Relaxed structures from a DFT study of interstitial Mg at the Frank partial of interstitial type in Si (Fd-3m)

They can include metastable forms and reference structures, such as a clean host or a free molecule. Learned potentials proposed many of the starting structures, and made any amorphous part.

The defect in the dipole's cell (MgSi624, charge -2), relaxed in r2SCAN:
625
Lattice="20.0514 -20.3168 -0.0005 20.2121 20.3168 -0.0013 0 0 15.3992" pbc="T T T"
Si 25.346 -12.41 0.023
Si 18.623 -9.769 0.019
Si 14.119 -9.117 0.002
Si 20.872 -9.036 0.041
Si 14.137 -6.735 0.042
Si 25.561 6.802 0.033
Si 18.81 9.016 0.038
Si 21.06 9.767 0.014
Si 14.343 12.384 0.024
Si 25.363 -10.07 0.062
Si 27.652 -9.549 0.107
Si 27.651 -7.171 0.126
Si 20.896 -6.692 0.082
Si 29.925 -6.616 0.143
Si 23.17 -6.028 0.104
Si 16.37 -5.883 0.068
Si 23.206 -3.666 0.141
Si 16.387 -3.508 0.12
Si 11.807 -2.801 0.121
Si 18.663 -2.739 0.132
Si 21.044 2.742 0.128
Si 23.316 3.53 0.115
Si 16.459 3.6 0.142
Si 27.854 3.575 0.087
Si 23.336 5.912 0.061
Si 16.504 5.975 0.101
Si 9.776 6.548 0.134
Si 18.783 6.664 0.078
Si 12.043 7.125 0.122
Si 12.043 9.502 0.106
Si 14.327 10.041 0.06
Si 29.939 -4.235 0.199
Si 25.477 -2.982 0.174
Si 18.716 -0.368 0.196
Si 20.989 0.369 0.198
Si 14.172 2.891 0.17
Si 9.755 4.154 0.179
Si 25.465 -0.609 0.304
Si 14.181 0.475 0.284
Si 11.921 -0.293 0.428
Si 27.733 -0.077 0.53
Si 8.297 -1.338 1.472
Si 31.325 1.335 1.468
Si 6.01 -1.139 1.596
Si 33.621 1.144 1.612
Si 35.837 -1.951 1.746
Si 33.727 -1.119 1.678
Si 5.944 1.122 1.653
Si 3.833 1.949 1.738
Si 37.789 1.979 1.736
Si 22.081 18.347 1.731
Si 19.726 -19.15 1.752
Si 17.536 -15.995 1.837
Si 6.401 -4.767 1.839
Si 8.519 -3.631 1.842
Si 31.139 3.659 1.807
Si 33.265 4.795 1.831
Si 22.136 16.006 1.833
Si 19.932 19.155 1.75
Si 24.106 -16.069 1.87
Si 19.734 -15.209 1.855
Si 26.435 -13.265 1.947
Si 13.053 -13.186 1.866
Si 19.732 -12.878 1.898
Si 15.24 -12.22 1.89
Si 21.971 -12.159 1.921
Si 15.252 -9.859 1.928
Si 10.802 -9.543 1.893
Si 17.484 -9.018 1.949
Si 10.866 -7.174 1.89
Si 33.332 -4.757 1.908
Si 35.624 -4.255 1.871
Si 6.353 4.729 1.9
Si 28.83 7.242 1.884
Si 22.21 9.029 1.943
Si 28.892 9.611 1.894
Si 24.436 9.895 1.922
Si 17.714 12.148 1.919
Si 24.448 12.251 1.883
Si 19.95 12.878 1.895
Si 26.635 13.223 1.864
Si 19.941 15.211 1.853
Si 28.738 -10.462 2.036
Si 21.994 -9.825 1.963
Si 24.272 -9.209 1.99
Si 24.295 -6.85 2.027
Si 17.508 -6.655 1.991
Si 12.978 -6.006 1.973
Si 19.77 -5.893 2.011
Si 12.977 -3.579 2.038
Si 24.471 2.721 2.034
Si 19.892 3.524 2.049
Si 19.926 5.889 2.006
Si 26.704 6.084 1.985
Si 22.187 6.665 1.985
Si 15.393 6.817 2.023
Si 8.69 7.479 2.045
Si 15.418 9.18 1.987
Si 17.693 9.811 1.96
Si 10.958 10.411 2.038
Si 13.256 13.235 1.951
Si 31.008 -7.536 2.053
Si 26.578 -6.241 2.056
Si 26.608 -3.842 2.091
Si 19.808 -3.528 2.054
Si 22.095 -2.811 2.07
Si 15.233 -2.727 2.053
Si 22.124 -0.429 2.13
Si 17.577 0.421 2.128
Si 17.604 2.796 2.069
Si 10.792 3.148 2.139
Si 26.689 3.669 2.094
Si 13.073 3.792 2.086
Si 13.112 6.195 2.05
Si 28.901 -3.258 2.184
Si 15.312 -0.336 2.182
Si 24.389 0.317 2.179
Si 10.88 0.715 2.429
Si 28.811 -0.882 2.504
Si 8.824 -0.068 3.335
Si 30.833 0.057 3.341
Si 5.032 -1.93 3.543
Si 32.516 -1.601 3.589
Si 2.876 -1.161 3.645
Si 36.775 1.17 3.647
Si 7.145 1.592 3.573
Si 34.616 1.941 3.553
Si 20.742 -18.348 3.681
Si 36.834 -1.145 3.669
Si 2.83 1.151 3.663
Si 34.473 4.236 3.746
Si 18.921 18.351 3.681
Si 20.813 -16.006 3.775
Si 23.033 -15.273 3.798
Si 16.435 -15.226 3.764
Si 23.064 -12.96 3.843
Si 16.405 -12.901 3.809
Si 18.622 -12.103 3.828
Si 11.944 -10.212 3.818
Si 7.594 -7.696 3.799
Si 9.718 -6.525 3.806
Si 5.195 -4.219 3.755
Si 9.744 -4.142 3.792
Si 32.24 -3.894 3.825
Si 7.44 3.874 3.821
Si 29.94 4.17 3.776
Si 29.976 6.563 3.794
Si 32.095 7.741 3.794
Si 27.747 10.262 3.82
Si 21.065 12.108 3.824
Si 16.62 12.95 3.841
Si 23.278 12.921 3.806
Si 23.236 15.242 3.764
Si 16.646 15.264 3.798
Si 18.861 16.007 3.773
Si 25.347 -12.41 3.873
Si 25.365 -10.07 3.913
Si 18.631 -9.761 3.87
Si 14.097 -9.144 3.856
Si 20.883 -9.021 3.891
Si 14.129 -6.753 3.896
Si 20.913 -6.671 3.932
Si 16.362 -5.891 3.92
Si 23.339 5.904 3.911
Si 18.783 6.663 3.928
Si 25.554 6.82 3.901
Si 18.81 9.015 3.887
Si 25.587 9.201 3.859
Si 21.059 9.766 3.865
Si 14.327 10.04 3.912
Si 14.343 12.383 3.876
Si 27.652 -9.547 3.958
Si 27.653 -7.169 3.977
Si 29.927 -6.62 4.004
Si 23.193 -5.991 3.954
Si 23.237 -3.616 3.994
Si 16.384 -3.513 3.972
Si 25.524 -2.915 4.022
Si 11.807 -2.8 3.973
Si 18.659 -2.742 3.982
Si 18.714 -0.371 4.046
Si 20.986 0.366 4.046
Si 21.045 2.739 3.976
Si 27.9 2.789 3.958
Si 14.172 2.89 4.019
Si 23.323 3.515 3.959
Si 16.459 3.6 3.991
Si 9.755 4.154 4.029
Si 16.504 5.974 3.951
Si 9.776 6.547 3.985
Si 12.043 7.124 3.973
Si 12.044 9.501 3.959
Si 29.939 -4.241 4.06
Si 25.514 -0.494 4.137
Si 14.182 0.475 4.134
Si 11.922 -0.293 4.279
Si 27.779 0.25 4.293
Si 8.297 -1.336 5.323
Si 31.358 1.339 5.331
Si 6.009 -1.137 5.445
Si 33.724 -1.121 5.513
Si 5.942 1.123 5.503
Si 33.647 1.142 5.46
Si 19.723 -19.148 5.601
Si 35.833 -1.953 5.592
Si 3.83 1.949 5.59
Si 37.785 1.98 5.583
Si 22.079 18.352 5.579
Si 19.931 19.158 5.601
Si 24.107 -16.069 5.72
Si 17.533 -15.994 5.684
Si 19.732 -15.208 5.703
Si 13.049 -13.198 5.715
Si 19.735 -12.876 5.748
Si 15.234 -12.223 5.737
Si 10.795 -9.554 5.74
Si 10.871 -7.184 5.737
Si 6.402 -4.764 5.691
Si 33.33 -4.746 5.75
Si 35.625 -4.255 5.721
Si 8.518 -3.629 5.694
Si 31.159 3.644 5.68
Si 6.354 4.729 5.75
Si 33.273 4.788 5.684
Si 28.82 7.213 5.729
Si 28.896 9.586 5.736
Si 24.446 12.256 5.738
Si 19.948 12.879 5.744
Si 26.634 13.227 5.717
Si 19.941 15.212 5.701
Si 22.133 16.012 5.679
Si 26.436 -13.265 5.797
Si 21.973 -12.154 5.77
Si 15.251 -9.863 5.776
Si 21.999 -9.819 5.813
Si 24.277 -9.199 5.838
Si 17.483 -9.018 5.798
Si 17.509 -6.655 5.84
Si 12.975 -6.008 5.823
Si 26.718 6.029 5.806
Si 22.187 6.659 5.833
Si 22.21 9.025 5.792
Si 15.418 9.178 5.837
Si 17.692 9.811 5.809
Si 24.432 9.901 5.777
Si 17.714 12.147 5.768
Si 13.254 13.243 5.799
Si 28.74 -10.462 5.886
Si 31.008 -7.537 5.907
Si 24.303 -6.837 5.875
Si 26.585 -6.224 5.902
Si 19.773 -5.89 5.86
Si 26.619 -3.817 5.939
Si 12.978 -3.579 5.887
Si 19.809 -3.527 5.902
Si 22.096 -2.803 5.922
Si 15.232 -2.727 5.903
Si 24.467 2.725 5.895
Si 17.605 2.795 5.918
Si 19.892 3.523 5.898
Si 26.719 3.586 5.87
Si 13.074 3.79 5.935
Si 19.925 5.887 5.856
Si 13.113 6.191 5.899
Si 15.393 6.816 5.872
Si 8.691 7.479 5.895
Si 10.96 10.409 5.892
Si 28.899 -3.184 6
Si 22.123 -0.427 5.979
Si 15.313 -0.337 6.032
Si 24.386 0.331 6.032
Si 17.576 0.42 5.978
Si 10.793 3.148 5.988
Si 28.803 -0.745 6.304
Si 10.881 0.716 6.279
Si 8.825 -0.066 7.184
Si 30.848 0.065 7.2
Si 5.032 -1.925 7.392
Si 32.525 -1.596 7.434
Si 7.145 1.592 7.422
Si 34.625 1.94 7.407
Si 20.735 -18.347 7.533
Si 2.875 -1.161 7.495
Si 36.831 -1.146 7.516
Si 2.825 1.151 7.514
Si 36.781 1.169 7.5
Si 18.918 18.351 7.53
Si 20.813 -16.005 7.623
Si 23.033 -15.271 7.646
Si 16.437 -15.225 7.615
Si 9.718 -6.527 7.648
Si 5.191 -4.213 7.602
Si 9.749 -4.145 7.638
Si 29.935 4.17 7.629
Si 34.478 4.234 7.601
Si 29.97 6.558 7.644
Si 32.09 7.736 7.641
Si 27.813 12.611 7.64
Si 23.269 12.936 7.648
Si 16.649 15.263 7.646
Si 23.23 15.254 7.61
Si 18.863 16.007 7.623
Si 23.067 -12.958 7.692
Si 16.404 -12.901 7.656
Si 25.349 -12.407 7.722
Si 18.622 -12.101 7.675
Si 11.942 -10.217 7.664
Si 18.632 -9.76 7.718
Si 14.095 -9.146 7.701
Si 20.884 -9.019 7.74
Si 14.13 -6.755 7.742
Si 32.245 -3.886 7.672
Si 7.44 3.873 7.671
Si 25.563 6.779 7.724
Si 18.808 9.016 7.736
Si 25.598 9.176 7.691
Si 21.056 9.766 7.711
Si 27.748 10.249 7.658
Si 21.062 12.109 7.671
Si 14.343 12.385 7.721
Si 16.622 12.948 7.691
Si 25.367 -10.065 7.761
Si 27.655 -9.541 7.806
Si 27.654 -7.16 7.822
Si 20.914 -6.668 7.781
Si 29.921 -6.587 7.837
Si 23.195 -5.987 7.803
Si 16.362 -5.892 7.768
Si 23.239 -3.611 7.844
Si 16.384 -3.514 7.82
Si 11.808 -2.797 7.82
Si 18.66 -2.742 7.831
Si 21.041 2.738 7.828
Si 27.88 2.811 7.814
Si 23.314 3.516 7.813
Si 16.46 3.6 7.841
Si 23.335 5.896 7.761
Si 16.503 5.973 7.8
Si 9.776 6.545 7.834
Si 18.78 6.664 7.776
Si 12.045 7.117 7.821
Si 12.047 9.49 7.804
Si 14.327 10.041 7.759
Si 29.935 -4.189 7.885
Si 25.525 -2.907 7.873
Si 18.714 -0.372 7.896
Si 20.987 0.366 7.896
Si 14.174 2.891 7.87
Si 9.755 4.153 7.878
Si 25.509 -0.485 7.99
Si 14.183 0.476 7.985
Si 11.924 -0.292 8.127
Si 27.763 0.286 8.148
Si 8.298 -1.335 9.169
Si 31.363 1.346 9.189
Si 6.01 -1.137 9.296
Si 33.649 1.143 9.313
Si 35.833 -1.953 9.441
Si 33.722 -1.121 9.365
Si 5.943 1.123 9.353
Si 3.831 1.949 9.438
Si 37.779 1.979 9.441
Si 22.081 18.35 9.431
Si 19.932 19.157 9.449
Si 19.718 -19.149 9.455
Si 17.538 -15.993 9.533
Si 6.402 -4.762 9.533
Si 8.52 -3.628 9.536
Si 31.16 3.651 9.532
Si 33.274 4.794 9.535
Si 22.134 16.009 9.534
Si 24.105 -16.069 9.569
Si 19.736 -15.208 9.552
Si 26.435 -13.266 9.645
Si 13.053 -13.192 9.56
Si 19.736 -12.876 9.595
Si 15.238 -12.22 9.584
Si 21.974 -12.154 9.619
Si 15.252 -9.86 9.622
Si 10.796 -9.549 9.584
Si 17.484 -9.016 9.645
Si 10.871 -7.18 9.58
Si 33.335 -4.749 9.596
Si 35.628 -4.256 9.567
Si 6.353 4.728 9.598
Si 28.822 7.222 9.576
Si 22.207 9.029 9.637
Si 28.898 9.593 9.581
Si 24.424 9.916 9.592
Si 17.715 12.147 9.619
Si 24.443 12.267 9.567
Si 19.949 12.879 9.594
Si 13.255 13.24 9.645
Si 26.633 13.23 9.552
Si 19.941 15.211 9.552
Si 28.739 -10.463 9.732
Si 21.999 -9.819 9.661
Si 24.277 -9.199 9.687
Si 31.009 -7.543 9.731
Si 24.302 -6.837 9.724
Si 17.51 -6.654 9.688
Si 12.976 -6.005 9.668
Si 19.773 -5.889 9.709
Si 12.979 -3.578 9.734
Si 19.892 3.524 9.749
Si 26.694 3.627 9.704
Si 19.923 5.889 9.703
Si 26.709 6.057 9.658
Si 22.182 6.664 9.678
Si 15.393 6.816 9.722
Si 8.69 7.478 9.743
Si 15.418 9.178 9.685
Si 17.693 9.811 9.66
Si 10.96 10.405 9.727
Si 26.585 -6.226 9.75
Si 26.618 -3.818 9.788
Si 19.81 -3.525 9.752
Si 28.899 -3.184 9.846
Si 22.096 -2.803 9.772
Si 15.233 -2.726 9.751
Si 22.121 -0.426 9.832
Si 17.579 0.421 9.829
Si 24.461 2.73 9.751
Si 17.605 2.795 9.769
Si 10.792 3.148 9.838
Si 13.074 3.79 9.786
Si 13.113 6.192 9.751
Si 15.315 -0.336 9.881
Si 24.384 0.332 9.889
Si 10.88 0.715 10.128
Si 28.805 -0.74 10.157
Si 8.825 -0.068 11.034
Si 30.848 0.06 11.049
Si 5.033 -1.93 11.242
Si 32.519 -1.605 11.282
Si 2.877 -1.162 11.346
Si 7.146 1.592 11.272
Si 34.605 1.945 11.269
Si 20.741 -18.349 11.381
Si 36.835 -1.145 11.361
Si 2.83 1.15 11.363
Si 36.766 1.17 11.358
Si 34.485 4.242 11.448
Si 18.922 18.352 11.379
Si 20.812 -16.007 11.474
Si 23.032 -15.273 11.496
Si 16.445 -15.223 11.463
Si 23.063 -12.961 11.541
Si 16.409 -12.899 11.503
Si 18.625 -12.102 11.523
Si 11.949 -10.201 11.507
Si 14.101 -9.138 11.548
Si 7.594 -7.686 11.482
Si 9.718 -6.52 11.491
Si 5.196 -4.219 11.451
Si 9.745 -4.138 11.484
Si 32.25 -3.899 11.519
Si 7.439 3.874 11.521
Si 29.944 4.199 11.477
Si 29.986 6.588 11.491
Si 25.529 6.867 11.532
Si 32.104 7.756 11.485
Si 25.576 9.235 11.515
Si 27.744 10.275 11.492
Si 21.065 12.109 11.522
Si 16.621 12.95 11.541
Si 23.279 12.921 11.499
Si 23.236 15.242 11.462
Si 16.646 15.265 11.497
Si 18.861 16.007 11.473
Si 25.346 -12.412 11.57
Si 25.363 -10.072 11.609
Si 18.632 -9.761 11.566
Si 20.883 -9.022 11.589
Si 14.132 -6.748 11.588
Si 20.911 -6.672 11.63
Si 16.364 -5.888 11.616
Si 23.333 5.914 11.606
Si 18.783 6.664 11.626
Si 18.81 9.016 11.587
Si 21.059 9.767 11.561
Si 14.327 10.039 11.608
Si 14.344 12.381 11.569
Si 27.651 -9.549 11.653
Si 27.65 -7.173 11.669
Si 29.927 -6.632 11.664
Si 23.191 -5.995 11.653
Si 29.949 -4.257 11.692
Si 23.233 -3.62 11.695
Si 16.385 -3.511 11.668
Si 25.52 -2.926 11.726
Si 11.807 -2.797 11.667
Si 18.66 -2.74 11.68
Si 18.718 -0.369 11.747
Si 21.045 2.743 11.68
Si 14.173 2.891 11.72
Si 27.862 2.881 11.657
Si 23.32 3.526 11.67
Si 16.459 3.6 11.691
Si 9.755 4.154 11.728
Si 16.504 5.975 11.65
Si 9.776 6.547 11.683
Si 12.043 7.124 11.671
Si 12.043 9.502 11.653
Si 20.992 0.37 11.752
Si 14.183 0.475 11.833
Si 25.482 -0.506 11.853
Si 11.923 -0.292 11.976
Si 27.744 0.2 12.03
Si 8.296 -1.338 13.021
Si 6.009 -1.139 13.145
Si 31.335 1.327 13.054
Si 33.727 -1.121 13.203
Si 5.944 1.122 13.202
Si 33.638 1.146 13.186
Si 19.724 -19.15 13.302
Si 35.84 -1.948 13.287
Si 3.833 1.949 13.288
Si 37.787 1.978 13.286
Si 22.081 18.347 13.28
Si 19.932 19.155 13.3
Si 24.106 -16.069 13.419
Si 17.535 -15.995 13.385
Si 19.734 -15.21 13.403
Si 13.065 -13.168 13.406
Si 19.731 -12.879 13.446
Si 15.249 -12.211 13.431
Si 10.802 -9.536 13.429
Si 10.867 -7.169 13.427
Si 6.402 -4.767 13.387
Si 33.334 -4.761 13.445
Si 35.624 -4.253 13.419
Si 8.519 -3.631 13.389
Si 31.176 3.692 13.385
Si 6.353 4.729 13.449
Si 33.298 4.817 13.383
Si 26.677 6.172 13.446
Si 28.83 7.269 13.412
Si 28.89 9.629 13.417
Si 24.448 12.253 13.431
Si 19.95 12.878 13.444
Si 26.636 13.224 13.409
Si 19.942 15.211 13.402
Si 22.137 16.005 13.382
Si 26.434 -13.265 13.496
Si 21.969 -12.16 13.469
Si 15.257 -9.852 13.47
Si 21.992 -9.827 13.512
Si 24.27 -9.213 13.536
Si 17.488 -9.013 13.494
Si 17.511 -6.651 13.537
Si 12.979 -6.003 13.517
Si 26.652 3.802 13.503
Si 22.186 6.668 13.531
Si 22.21 9.031 13.49
Si 15.418 9.18 13.536
Si 17.694 9.811 13.51
Si 24.436 9.897 13.464
Si 17.715 12.147 13.468
Si 13.257 13.232 13.493
Si 28.738 -10.462 13.583
Si 31.006 -7.531 13.591
Si 24.29 -6.856 13.573
Si 26.573 -6.252 13.6
Si 19.773 -5.889 13.559
Si 26.606 -3.857 13.638
Si 12.977 -3.576 13.583
Si 19.81 -3.524 13.6
Si 22.096 -2.805 13.624
Si 15.234 -2.726 13.601
Si 24.478 2.747 13.604
Si 17.604 2.796 13.619
Si 19.891 3.526 13.599
Si 13.073 3.792 13.635
Si 19.926 5.89 13.555
Si 13.113 6.195 13.599
Si 15.393 6.817 13.572
Si 8.69 7.479 13.593
Si 10.958 10.414 13.583
Si 28.92 -3.34 13.651
Si 22.133 -0.422 13.685
Si 15.313 -0.336 13.731
Si 17.577 0.422 13.678
Si 10.792 3.149 13.688
Si 24.401 0.332 13.763
Si 10.88 0.715 13.977
Si 28.802 -1.014 14.107
Mg 28.808 1.661 14.202
Si 8.825 -0.069 14.883
Si 30.86 -0.052 14.915
Si 5.033 -1.93 15.093
Si 32.579 -1.649 15.134
Si 7.146 1.591 15.122
Si 34.622 1.946 15.124
Si 20.742 -18.349 15.23
Si 2.877 -1.163 15.195
Si 36.83 -1.146 15.216
Si 2.83 1.15 15.212
Si 36.779 1.169 15.201
Si 18.919 18.351 15.23
Si 20.813 -16.006 15.324
Si 23.032 -15.273 15.347
Si 16.441 -15.225 15.316
Si 9.719 -6.527 15.349
Si 5.195 -4.219 15.303
Si 9.744 -4.143 15.338
Si 34.481 4.241 15.305
Si 30.009 4.423 15.319
Si 30.045 6.745 15.334
Si 32.156 7.83 15.337
Si 27.806 12.618 15.341
Si 23.236 15.242 15.313
Si 16.645 15.266 15.347
Si 18.862 16.007 15.323
Si 23.063 -12.961 15.392
Si 16.402 -12.902 15.358
Si 18.618 -12.108 15.376
Si 11.967 -10.151 15.361
Si 32.247 -3.927 15.373
Si 7.439 3.874 15.371
Si 25.591 9.191 15.396
Si 27.75 10.257 15.36
Si 21.065 12.109 15.373
Si 23.278 12.921 15.353
Si 16.62 12.95 15.391
